Relaxed surfaces of Hf3Se2 (P63/mmc)

Miller indices refer to the conventional cell with roughly a = 3.4 Å, c = 19.6 Å. A slab's termination, or an adsorbate's site, needn't be the most stable one. Unless it was free, the lattice is the bulk crystal's, which may come from another functional.

A (0001) slab (12 Hf and 8 Se atoms), relaxed in RPBE with the first 11 atoms held:
20
Lattice="3.4998 0 0 0 6.0619 0 0 0 34.7317" pbc="T T F"
Se 0 0.148 6.303
Hf 1.75 5.013 8.005
Hf 0 2.046 8.106
Se 0 0 9.965
Se 1.75 3.031 9.965
Hf 0 2.021 11.884
Hf 1.75 5.052 11.884
Hf 1.75 1.01 14.197
Hf 0 4.041 14.197
Se 0 0 16.116
Se 1.75 3.031 16.116
Hf 1.75 1.008 17.973
Hf 0 4.044 17.972
Se 0 0.002 19.832
Se 1.75 3.029 19.82
Hf 1.75 1.027 21.759
Hf 0 4.026 21.755
Hf 1.75 5.075 24.043
Hf 0 2.018 24.138
Se 1.75 3.15 25.857

A (0001) slab (12 Hf and 8 Se atoms), relaxed in RPBE with the first 11 atoms held:
20
Lattice="3.4998 0 0 0 6.0619 0 0 0 34.7317" pbc="T T F"
Se 1.75 3.147 6.381
Hf 0 2.018 8.106
Hf 1.75 5.074 8.187
Hf 1.75 1.01 10.482
Hf 0 4.041 10.482
Se 0 0 12.4
Se 1.75 3.031 12.4
Hf 1.75 1.01 14.258
Hf 0 4.041 14.258
Se 0 0 16.116
Se 1.75 3.031 16.116
Hf 1.75 1.012 18.033
Hf 0 4.039 18.031
Hf 0 2.019 20.363
Hf 1.75 5.057 20.35
Se 1.75 3.045 22.232
Se 0 6.044 22.298
Hf 0 2.056 24.118
Hf 1.75 4.993 24.238
Se 0 0.159 25.924

A (0001) slab with H added as an adsorbate (1 H, 24 Hf and 16 Se atoms), relaxed in RPBE with the first 22 atoms held:
41
Lattice="3.4998 6.0619 0 -3.4998 6.0619 0 0 0 34.7317" pbc="T T F"
Se 0 0.148 6.303
Se 0 6.21 6.303
Hf -1.75 5.013 8.005
Hf 1.75 5.013 8.005
Hf 0 2.046 8.106
Hf 0 8.108 8.106
Se 0 0 9.965
Se -1.75 3.031 9.965
Se 1.75 3.031 9.965
Se 0 6.062 9.965
Hf 0 2.021 11.884
Hf -1.75 5.052 11.884
Hf 1.75 5.052 11.884
Hf 0 8.083 11.884
Hf 0 4.041 14.197
Hf -1.75 7.072 14.197
Hf 1.75 7.072 14.197
Hf 0 10.103 14.197
Se 0 0 16.116
Se -1.75 3.031 16.116
Se 1.75 3.031 16.116
Se 0 6.062 16.116
Hf 0 4.046 17.972
Hf -1.748 7.07 17.973
Hf 1.749 7.07 17.973
Hf 0 10.105 17.973
Se 0 0.006 19.83
Se -1.745 3.028 19.816
Se 1.745 3.028 19.816
Se 0 6.064 19.832
Hf 0 10.088 21.727
Hf 0 4.03 21.758
Hf -1.75 7.089 21.756
Hf 1.751 7.089 21.756
Hf -1.801 5.061 24.052
Hf 1.802 5.061 24.051
Hf 0.001 8.104 24.11
Hf 0.002 1.998 24.167
H 0.001 12.104 24.971
Se -1.77 3.105 25.872
Se 1.773 3.107 25.872

A (0001) slab with H added as an adsorbate (1 H, 24 Hf and 16 Se atoms), relaxed in RPBE with the first 22 atoms held:
41
Lattice="3.4998 6.0619 0 -3.4998 6.0619 0 0 0 34.7317" pbc="T T F"
Se -1.75 3.147 6.381
Se 1.75 3.147 6.381
Hf 0 2.018 8.106
Hf 0 8.08 8.106
Hf -1.75 5.074 8.187
Hf 1.75 5.074 8.187
Hf 0 4.041 10.482
Hf -1.75 7.072 10.482
Hf 1.75 7.072 10.482
Hf 0 10.103 10.482
Se 0 0 12.4
Se -1.75 3.031 12.4
Se 1.75 3.031 12.4
Se 0 6.062 12.4
Hf 0 4.041 14.258
Hf -1.75 7.072 14.258
Hf 1.75 7.072 14.258
Hf 0 10.103 14.258
Se 0 0 16.116
Se -1.75 3.031 16.116
Se 1.75 3.031 16.116
Se 0 6.062 16.116
Hf 0 4.039 18.029
Hf -1.75 7.072 18.042
Hf 1.75 7.075 18.023
Hf 0 10.101 18.029
Hf 1.75 5.067 20.344
Hf -0.019 2.024 20.369
Hf -1.75 5.037 20.363
Hf 0.019 8.086 20.369
Se 1.75 3.055 22.194
Se 0.01 6.05 22.281
Se 3.49 6.05 22.281
Se 1.75 9.089 22.294
Hf 0.092 2.014 24.108
Hf -0.092 8.076 24.108
Hf 1.75 5.02 24.208
Hf -1.75 5.08 24.203
H -1.75 9.056 25.046
Se 0.005 0.1 25.928
Se -0.005 6.162 25.928

A (0001) slab with H added as an adsorbate (1 H, 24 Hf and 16 Se atoms), relaxed in RPBE with the first 22 atoms held:
41
Lattice="3.4998 6.0619 0 -3.4998 6.0619 0 0 0 34.7317" pbc="T T F"
Se -1.75 3.147 6.381
Se 1.75 3.147 6.381
Hf 0 2.018 8.106
Hf 0 8.08 8.106
Hf -1.75 5.074 8.187
Hf 1.75 5.074 8.187
Hf 0 4.041 10.482
Hf -1.75 7.072 10.482
Hf 1.75 7.072 10.482
Hf 0 10.103 10.482
Se 0 0 12.4
Se -1.75 3.031 12.4
Se 1.75 3.031 12.4
Se 0 6.062 12.4
Hf 0 4.041 14.258
Hf -1.75 7.072 14.258
Hf 1.75 7.072 14.258
Hf 0 10.103 14.258
Se 0 0 16.116
Se -1.75 3.031 16.116
Se 1.75 3.031 16.116
Se 0 6.062 16.116
Hf 0 4.038 18.029
Hf -1.75 7.073 18.032
Hf 1.75 7.073 18.032
Hf 0 10.102 18.032
Hf -1.743 5.055 20.35
Hf 1.743 5.055 20.35
Hf 0 2.021 20.359
Hf 0 8.083 20.368
Se -1.753 3.039 22.236
Se 1.753 3.039 22.236
Se 0 6.066 22.295
Se 0 12.094 22.284
Hf 0 1.992 24.112
Hf 0 8.147 24.126
Hf -1.766 5.023 24.234
Hf 1.766 5.023 24.234
H 0 3.956 24.43
Se 0 0.106 25.923
Se 0 6.252 25.944

A (0001) slab with S added as an adsorbate (24 Hf, 1 S and 16 Se atoms), relaxed in RPBE with the first 22 atoms held:
41
Lattice="3.4998 6.0619 0 -3.4998 6.0619 0 0 0 34.7317" pbc="T T F"
Se -1.75 3.147 6.381
Se 1.75 3.147 6.381
Hf 0 2.018 8.106
Hf 0 8.08 8.106
Hf -1.75 5.074 8.187
Hf 1.75 5.074 8.187
Hf 0 4.041 10.482
Hf -1.75 7.072 10.482
Hf 1.75 7.072 10.482
Hf 0 10.103 10.482
Se 0 0 12.4
Se -1.75 3.031 12.4
Se 1.75 3.031 12.4
Se 0 6.062 12.4
Hf 0 4.041 14.258
Hf -1.75 7.072 14.258
Hf 1.75 7.072 14.258
Hf 0 10.103 14.258
Se 0 0 16.116
Se -1.75 3.031 16.116
Se 1.75 3.031 16.116
Se 0 6.062 16.116
Hf -0.003 4.041 18.03
Hf -1.749 7.073 18.046
Hf 1.75 7.075 18.026
Hf 0.002 10.103 18.03
Hf 1.748 5.058 20.341
Hf -0.021 2.028 20.369
Hf -1.75 5.035 20.375
Hf 0.023 8.091 20.369
Se 1.751 3.045 22.22
Se -1.748 3.033 22.307
Se 0.015 6.055 22.253
Se 3.482 6.051 22.251
Hf 0.085 1.999 24.152
Hf 1.747 5.025 24.249
Hf -1.752 5.133 24.157
Hf -0.079 8.068 24.155
S -1.751 9.07 25.733
Se 0.012 0.034 25.928
Se -0.017 6.099 25.927

A (0001) slab with S added as an adsorbate (24 Hf, 1 S and 16 Se atoms), relaxed in RPBE with the first 22 atoms held:
41
Lattice="3.4998 6.0619 0 -3.4998 6.0619 0 0 0 34.7317" pbc="T T F"
Se 0 0.148 6.303
Se 0 6.21 6.303
Hf -1.75 5.013 8.005
Hf 1.75 5.013 8.005
Hf 0 2.046 8.106
Hf 0 8.108 8.106
Se 0 0 9.965
Se -1.75 3.031 9.965
Se 1.75 3.031 9.965
Se 0 6.062 9.965
Hf 0 2.021 11.884
Hf -1.75 5.052 11.884
Hf 1.75 5.052 11.884
Hf 0 8.083 11.884
Hf 0 4.041 14.197
Hf -1.75 7.072 14.197
Hf 1.75 7.072 14.197
Hf 0 10.103 14.197
Se 0 0 16.116
Se -1.75 3.031 16.116
Se 1.75 3.031 16.116
Se 0 6.062 16.116
Hf 0 4.049 17.974
Hf -1.742 7.068 17.973
Hf 1.742 7.068 17.973
Hf 0 10.103 17.969
Se 0 0.009 19.81
Se -1.742 3.026 19.813
Se 1.743 3.026 19.813
Se 0 6.061 19.847
Hf 0 10.105 21.692
Hf 0 4.005 21.758
Hf -1.777 7.087 21.76
Hf 1.777 7.087 21.76
Hf -1.835 5.007 24.082
Hf 1.836 5.006 24.082
Hf 0 8.179 24.078
Hf 0.001 2.002 24.239
S 0 12.077 25.697
Se -1.714 9.112 25.91
Se 1.716 9.113 25.91
